Relaxed surfaces of Hf4Bi3Te (Pmmn)

Miller indices refer to the conventional cell with roughly a = 5.3 Å, b = 10.7 Å, c = 7.4 Å. A slab's termination, or an adsorbate's site, needn't be the most stable one. Unless it was free, the lattice is the bulk crystal's, which may come from another functional.

A (001) slab (12 Bi, 16 Hf and 4 Te atoms), relaxed in r2SCAN+rVV10:
32
Lattice="5.3307 0 0 0 10.671 0 0 0 26.7286" pbc="T T F"
Bi 3.998 5.337 7.487
Bi 1.333 8.003 7.505
Bi 3.998 10.669 7.487
Te 1.333 2.668 7.665
Hf 3.998 8.003 8.838
Hf 1.333 0.011 8.882
Hf 3.998 2.668 8.874
Hf 1.333 5.325 8.882
Hf 1.333 2.668 10.633
Hf 3.998 5.352 10.589
Hf 1.333 8.003 10.601
Hf 3.998 10.655 10.589
Te 3.998 8.003 11.804
Bi 1.333 0.007 11.984
Bi 3.998 2.668 11.968
Bi 1.333 5.329 11.984
Bi 3.998 5.342 14.745
Bi 3.998 10.664 14.745
Bi 1.333 8.003 14.76
Te 1.333 2.668 14.924
Hf 1.333 0.016 16.14
Hf 3.998 2.668 16.128
Hf 1.333 5.319 16.14
Hf 3.998 8.003 16.095
Hf 3.998 5.346 17.846
Hf 3.998 10.66 17.846
Hf 1.333 2.668 17.891
Hf 1.333 8.003 17.855
Te 3.998 8.003 19.064
Bi 1.333 0.002 19.242
Bi 3.998 2.668 19.223
Bi 1.333 5.334 19.242
